Relaxed surfaces of TiMn2 (P63/mmc)

Miller indices refer to the conventional cell with roughly a = 4.8 Å, c = 7.9 Å. A slab's termination, or an adsorbate's site, needn't be the most stable one. Unless it was free, the lattice is the bulk crystal's, which may come from another functional.

A (11-20) slab (48 Mn and 24 Ti atoms, net moment 3 μB), relaxed in r2SCAN with the first 24 atoms held:
72
Lattice="7.9096 0 0 0 8.4921 0 0 0 28.6498" pbc="T T F"
Mn 5.932 0.757 12.415
Mn 1.977 7.735 12.415
Mn 1.977 3.489 12.457
Mn 5.932 5.003 12.457
Mn 0 0 13.702
Mn 3.955 0 13.702
Mn 1.977 1.474 13.702
Ti 4.505 2.917 13.702
Ti 7.36 2.917 13.702
Ti 0.55 5.575 13.702
Ti 3.405 5.575 13.702
Mn 5.932 7.018 13.702
Mn 1.977 3.489 14.948
Mn 5.932 5.003 14.948
Mn 5.932 0.757 14.989
Mn 1.977 7.735 14.989
Ti 0.55 1.329 16.235
Ti 3.405 1.329 16.235
Mn 5.932 2.772 16.235
Mn 0 4.246 16.235
Mn 3.955 4.246 16.235
Mn 1.977 5.72 16.235
Ti 4.505 7.163 16.235
Ti 7.36 7.163 16.235
Mn 5.932 1.052 7.202
Mn 1.977 3.866 7.211
Mn 5.932 4.626 7.211
Mn 1.977 7.44 7.202
Mn 1.977 1.497 8.541
Mn 5.932 6.995 8.541
Mn 0 0 8.633
Mn 3.955 0 8.633
Ti 4.47 2.952 8.805
Ti 7.394 2.952 8.805
Ti 0.515 5.54 8.805
Ti 3.44 5.54 8.805
Mn 1.977 3.483 9.848
Mn 5.932 5.01 9.848
Mn 5.932 0.737 9.881
Mn 1.977 7.755 9.881
Ti 0.553 1.336 11.192
Ti 3.402 1.336 11.192
Mn 5.932 2.777 11.194
Mn 0 4.246 11.219
Mn 3.955 4.246 11.219
Mn 1.977 5.715 11.194
Ti 4.508 7.156 11.192
Ti 7.356 7.156 11.192
Mn 5.932 0.738 17.488
Mn 1.977 3.505 17.53
Mn 5.932 4.987 17.53
Mn 1.977 7.754 17.488
Mn 0 0 18.712
Mn 3.955 0 18.712
Ti 4.506 2.882 18.749
Ti 7.359 2.882 18.749
Ti 0.551 5.61 18.749
Ti 3.404 5.61 18.749
Mn 1.977 1.498 18.778
Mn 5.932 6.994 18.778
Mn 1.977 3.588 20.028
Mn 5.932 4.904 20.028
Mn 5.932 0.713 20.125
Mn 1.977 7.779 20.125
Ti 0.524 1.31 21.1
Ti 3.43 1.31 21.1
Ti 4.479 7.183 21.1
Ti 7.385 7.183 21.1
Mn 0 4.246 21.336
Mn 3.955 4.246 21.336
Mn 5.932 2.63 21.433
Mn 1.977 5.862 21.433

A (11-22) slab (48 Mn and 24 Ti atoms), relaxed in r2SCAN with the first 24 atoms held:
72
Lattice="8.4921 0 0 0 9.3924 0 0 0 26.7266" pbc="T T F"
Ti 1.329 1.23 11.615
Ti 2.917 5.926 11.615
Mn 4.246 0.767 11.912
Mn 3.489 3.126 11.929
Mn 7.735 3.104 11.895
Mn 0 5.463 11.912
Mn 0.757 7.822 11.929
Mn 5.003 7.8 11.895
Ti 7.163 0.304 12.209
Ti 5.575 5 12.209
Mn 1.474 3.798 12.978
Mn 2.772 8.494 12.978
Ti 5.575 2.596 13.748
Ti 7.163 7.292 13.748
Mn 0 2.133 14.045
Mn 3.489 4.469 14.027
Mn 4.246 6.829 14.045
Mn 0.757 9.166 14.027
Mn 7.735 4.492 14.062
Mn 5.003 9.188 14.062
Ti 2.917 1.669 14.341
Ti 1.329 6.366 14.341
Mn 7.018 0.467 15.111
Mn 5.72 5.164 15.111
Mn 7.394 0.238 7.536
Mn 3.673 0.404 7.522
Ti 2.949 3.229 7.485
Mn 5.345 4.934 7.536
Mn 0.573 5.101 7.522
Ti 1.298 7.926 7.485
Mn 8.416 2.702 7.592
Mn 4.322 7.397 7.592
Ti 5.567 2.316 8.117
Ti 7.17 7.013 8.117
Mn 1.466 0.98 8.637
Mn 2.78 5.676 8.637
Ti 7.167 4.577 9.58
Ti 5.572 9.273 9.58
Mn 3.475 1.74 9.728
Mn 0.771 6.436 9.728
Mn 7.74 1.76 9.778
Mn 4.271 4.118 9.802
Mn 4.998 6.456 9.778
Mn 8.467 8.814 9.802
Ti 1.355 3.631 10.068
Ti 2.892 8.327 10.068
Mn 5.712 2.431 10.882
Mn 7.026 7.127 10.883
Ti 1.349 3.966 15.876
Ti 2.897 8.662 15.876
Mn 4.263 3.499 16.144
Mn 8.476 8.195 16.144
Mn 0.755 1.142 16.217
Mn 4.994 1.132 16.191
Mn 3.491 5.838 16.217
Mn 7.744 5.828 16.191
Ti 7.162 3.025 16.466
Ti 5.577 7.721 16.466
Mn 2.763 1.892 17.219
Mn 1.483 6.589 17.219
Ti 7.176 0.661 17.977
Ti 5.562 5.357 17.977
Mn 5.005 2.651 18.33
Mn 7.733 7.347 18.33
Mn 4.216 0.206 18.363
Mn 0.723 2.528 18.351
Mn 0.03 4.902 18.363
Mn 3.523 7.225 18.351
Ti 2.969 4.428 18.486
Ti 1.277 9.124 18.486
Mn 7.015 3.2 19.567
Mn 5.723 7.896 19.567

A (10-11) slab (48 Mn and 24 Ti atoms), relaxed in r2SCAN with the first 24 atoms held:
72
Lattice="9.3924 0 0 2.7315 9.5031 0 0 0 25.4463" pbc="T T F"
Ti 9.089 2.438 11.185
Mn 6.289 3.091 11.162
Ti 10.455 7.19 11.185
Mn 7.654 7.842 11.162
Mn 3.929 3.759 11.517
Mn 5.295 8.511 11.517
Ti 6.797 0.329 11.849
Ti 8.163 5.081 11.849
Mn 1.57 4.428 11.873
Mn 2.936 9.18 11.873
Ti 2.101 1.747 12.561
Ti 3.466 6.499 12.561
Mn 4.901 2.118 13.099
Mn 5.595 4.598 13.132
Mn 6.266 6.869 13.099
Mn 6.96 9.349 13.132
Mn 7.26 2.802 13.423
Mn 8.626 7.554 13.423
Mn 8.925 1.006 13.714
Mn 9.619 3.487 13.747
Mn 10.291 5.758 13.714
Mn 10.985 8.238 13.747
Ti 3.027 3.857 14.285
Ti 4.393 8.609 14.285
Mn 7.891 0.26 7.228
Mn 9.257 5.012 7.228
Ti 2.495 4.321 7.516
Ti 3.861 9.072 7.516
Mn 5.306 1.042 7.654
Mn 6.671 5.794 7.654
Mn 2.927 1.544 7.934
Mn 4.292 6.296 7.934
Ti 9.601 2.199 8.161
Ti 10.967 6.951 8.161
Ti 4.806 3.7 8.861
Ti 6.172 8.451 8.861
Mn 7.029 1.78 9.282
Mn 7.589 4.083 9.262
Mn 8.395 6.532 9.282
Mn 8.955 8.835 9.262
Mn 9.975 4.681 9.617
Mn 11.341 9.433 9.617
Mn 1.571 0.662 9.934
Mn 2.309 2.908 9.898
Mn 2.936 5.414 9.934
Mn 3.675 7.659 9.898
Ti 4.384 1.037 10.506
Ti 5.749 5.788 10.506
Ti 6.363 0.518 14.963
Mn 3.555 1.191 15.012
Ti 7.729 5.27 14.963
Mn 4.921 5.942 15.012
Mn 1.193 1.846 15.297
Mn 2.559 6.598 15.297
Mn 8.229 2.534 15.698
Ti 5.443 3.145 15.651
Mn 9.595 7.286 15.698
Ti 6.809 7.896 15.651
Ti 10.096 4.59 16.324
Ti 11.461 9.341 16.324
Mn 2.043 0.196 16.889
Mn 3.409 4.947 16.889
Mn 2.799 2.683 17.04
Mn 4.165 7.434 17.04
Mn 4.493 0.726 17.267
Mn 5.858 5.478 17.267
Mn 6.861 1.549 17.574
Mn 7.72 3.834 17.648
Mn 8.227 6.301 17.574
Mn 9.086 8.586 17.648
Ti 9.661 1.762 17.946
Ti 11.027 6.513 17.946

A (21-30) slab (64 Mn and 32 Ti atoms), relaxed in r2SCAN:
96
Lattice="7.9096 0 0 0 13.2188 0 0 0 27.3051" pbc="T T F"
Mn 1.977 4.365 7.379
Mn 5.932 10.046 7.509
Mn 5.932 3.556 7.578
Ti 0.605 11.375 7.595
Ti 3.35 11.375 7.595
Mn 0.054 8.57 7.91
Mn 3.901 8.57 7.91
Mn 1.977 0.644 8
Mn 1.977 6.923 8.139
Mn 5.932 12.25 8.384
Ti 4.484 5.694 8.671
Ti 7.38 5.694 8.671
Mn 1.977 9.398 9.104
Ti 0.573 2.82 9.153
Ti 3.382 2.82 9.153
Mn 5.932 8.012 9.231
Mn 5.932 1.53 9.425
Mn 3.962 0.061 9.607
Mn 7.903 0.061 9.607
Mn 1.977 5.122 9.838
Mn 1.977 11.757 9.757
Mn 5.932 3.732 10.088
Ti 4.497 10.439 10.152
Ti 7.368 10.439 10.152
Ti 0.554 7.425 10.604
Ti 3.401 7.425 10.604
Mn 1.977 0.954 10.697
Mn 5.932 6.142 10.951
Mn 5.932 12.711 10.959
Mn 0.003 4.657 11.251
Mn 3.952 4.657 11.251
Mn 1.977 9.835 11.4
Mn 1.977 3.207 11.537
Mn 5.932 8.394 11.651
Ti 4.502 1.885 11.862
Ti 7.363 1.885 11.862
Ti 0.56 12.133 12.221
Ti 3.395 12.133 12.221
Mn 1.977 5.616 12.352
Mn 5.932 4.162 12.621
Mn 5.932 10.811 12.571
Mn 3.956 9.341 12.806
Mn 7.908 9.341 12.806
Mn 1.977 1.272 13.086
Mn 1.977 7.867 13.064
Mn 5.932 13.052 13.35
Ti 4.506 6.538 13.417
Ti 7.359 6.538 13.417
Ti 0.551 3.586 13.888
Ti 3.404 3.586 13.888
Mn 1.977 10.291 13.955
Mn 5.932 2.257 14.241
Mn 5.932 8.852 14.219
Mn 0.002 0.783 14.499
Mn 3.953 0.783 14.499
Mn 1.977 5.962 14.684
Mn 1.977 12.532 14.734
Mn 5.932 4.508 14.953
Ti 4.515 11.21 15.084
Ti 7.349 11.21 15.084
Ti 0.547 8.239 15.443
Ti 3.408 8.239 15.443
Mn 1.977 1.73 15.654
Mn 5.932 6.918 15.768
Mn 5.932 0.289 15.905
Mn 3.958 5.467 16.054
Mn 7.907 5.467 16.054
Mn 1.977 10.632 16.346
Mn 1.977 3.982 16.354
Mn 5.932 9.17 16.608
Ti 4.508 2.699 16.701
Ti 7.356 2.699 16.701
Mn 1.977 6.392 17.217
Ti 0.542 12.904 17.153
Ti 3.413 12.904 17.153
Mn 5.932 5.002 17.467
Mn 5.932 11.586 17.548
Mn 0.007 10.063 17.698
Mn 3.948 10.063 17.698
Mn 1.977 8.594 17.88
Mn 1.977 2.112 18.074
Mn 5.932 0.725 18.201
Ti 4.528 7.304 18.152
Ti 7.336 7.304 18.152
Ti 0.529 4.43 18.634
Ti 3.426 4.43 18.634
Mn 1.977 11.093 18.921
Mn 5.932 3.201 19.166
Mn 5.932 9.481 19.305
Mn 4.009 1.554 19.395
Mn 7.855 1.554 19.395
Mn 1.977 6.569 19.727
Ti 4.56 11.969 19.71
Ti 7.305 11.969 19.71
Mn 1.977 0.078 19.797
Mn 5.932 5.76 19.926
